Relaxed structures: Fm-3m KF(100) on P2/c YTaO4(001)

2 cells of KF(100) on 1 of YTaO4(001), with [010] along [100]; the film is strained by +2.9% and −3.2% in the plane and +0.4% along its normal. The learned potential PET-MAD placed the film on the substrate, for up to three pairs of terminations. DFT then relaxed up to 6 Å on each side of the interface, with the rest of the substrate held and the rest of the film rigid, and the same atoms of each slab alone.

The interface (14 F, 14 K, 28 O, 7 Ta and 7 Y atoms), relaxed in r2SCAN+rVV10:
70
Lattice="5.1082 0 0 0 5.4317 0 0 0 50.4" pbc="T T F"
O 0.202 2.719 7.171
O 3.307 0.319 7.342
Ta 4.409 1.507 8.219
Y 1.83 4.14 8.261
O 0.621 0.375 8.97
O 3.093 2.471 9.311
O 0.446 2.992 9.781
O 3.041 5.033 10.036
Y 1.645 1.291 10.861
Ta 4.214 3.819 10.873
O 0.248 5.043 11.679
O 2.868 3.033 12.087
O 0.135 2.419 12.298
O 2.726 0.444 12.714
Ta 3.907 1.658 13.507
Y 1.353 4.16 13.507
O 5.089 0.444 14.299
O 2.576 2.378 14.782
O 4.938 3.053 14.861
O 2.425 4.988 15.343
Y 1.053 1.271 16.136
Ta 3.607 3.774 16.136
O 4.788 4.988 16.928
O 2.275 3.053 17.411
O 4.637 2.378 17.49
O 2.124 0.444 17.972
Ta 3.306 1.658 18.765
Y 0.752 4.16 18.765
O 4.488 0.444 19.558
O 1.97 2.411 19.974
O 4.351 3.05 20.182
O 1.837 5.024 20.602
Y 0.463 1.28 21.408
Ta 3.01 3.816 21.402
O 4.083 5.094 22.287
O 1.708 2.935 22.494
O 4.184 2.486 22.903
O 1.445 0.345 23.337
Ta 2.852 1.477 23.934
Y 0.272 4.109 24.117
O 3.94 0.376 24.92
O 2.088 2.695 25.053
F 0.155 3.971 26.352
K 0.193 1.345 27.072
K 2.766 4.078 27.18
F 2.731 1.257 27.604
F 0.185 1.332 29.944
F 2.743 4.035 29.941
K 2.739 1.327 30.037
K 0.189 4.047 29.981
K 0.187 1.323 32.627
F 2.741 1.323 32.627
F 0.187 4.039 32.627
K 2.741 4.039 32.627
F 0.187 1.323 35.275
K 2.741 1.323 35.275
K 0.187 4.039 35.275
F 2.741 4.039 35.275
K 0.187 1.323 37.923
F 2.741 1.323 37.923
F 0.187 4.039 37.923
K 2.741 4.039 37.923
F 0.192 1.325 40.583
K 2.749 1.332 40.573
K 0.195 4.048 40.573
F 2.746 4.041 40.583
K 0.186 1.324 43.223
F 2.739 1.321 43.201
F 0.185 4.037 43.201
K 2.74 4.04 43.223

The strained slab of Fm-3m KF(100) alone (14 F and 14 K atoms), relaxed in r2SCAN+rVV10:
28
Lattice="5.1082 0 0 0 5.4317 0 0 0 30.24" pbc="T T F"
K 0.181 1.316 7.172
F 2.735 1.315 7.189
F 0.181 4.031 7.189
K 2.735 4.031 7.172
F 0.181 1.315 9.818
K 2.736 1.315 9.825
K 0.181 4.031 9.825
F 2.735 4.031 9.818
K 0.182 1.315 12.472
F 2.736 1.315 12.472
F 0.182 4.031 12.472
K 2.736 4.031 12.472
F 0.182 1.315 15.12
K 2.736 1.315 15.12
K 0.182 4.031 15.12
F 2.736 4.031 15.12
K 0.182 1.315 17.768
F 2.736 1.315 17.768
F 0.182 4.031 17.768
K 2.736 4.031 17.768
F 0.187 1.317 20.428
K 2.744 1.323 20.418
K 0.19 4.039 20.418
F 2.741 4.032 20.428
F 2.734 1.313 23.046
F 0.18 4.029 23.046
K 0.181 1.315 23.068
K 2.735 4.031 23.068
